Relaxed structures from a DFT study of gaseous Co(CO)4; name: tetracarbonylcobalt

They can include metastable forms and fragments. An ion may have rearranged or come apart. Learned potentials proposed many of the starting structures.

The neutral form of Co(CO)4 (4 C, 1 Co and 4 O atoms, doublet), relaxed in ωB97X-D3(BJ):
9
pbc="F F F"
Co 0.015 0.253 0.177
C -1.487 -0.034 1.193
O -2.422 -0.247 1.8
C 1.646 -0.056 0.959
O 2.658 -0.281 1.422
C -0.074 1.525 -1.143
O -0.132 2.281 -1.988
C -0.075 -1.258 -0.885
O -0.129 -2.184 -1.536

The cation of Co(CO)4 (4 C, 1 Co and 4 O atoms, charge +1, triplet), relaxed in ωB97X-D3(BJ):
9
pbc="F F F"
Co 0.311 0.291 -0.045
C -1.24 0.219 1.194
O -2.121 0.165 1.882
C 1.795 -0.261 1.175
O 2.616 -0.585 1.861
C -0.353 1.614 -1.386
O -0.742 2.345 -2.137
C -0.03 -1.413 -1.006
O -0.236 -2.376 -1.538

The anion of Co(CO)4 (4 C, 1 Co and 4 O atoms, charge -1, singlet), relaxed in ωB97X-D3(BJ):
9
pbc="F F F"
Co 0.002 0 0
C -1.49 0.632 0.68
O -2.472 1.046 1.128
C -0.167 -0.137 -1.743
O -0.279 -0.23 -2.89
C 1.327 1.09 0.378
O 2.199 1.809 0.627
C 0.332 -1.583 0.685
O 0.548 -2.627 1.135
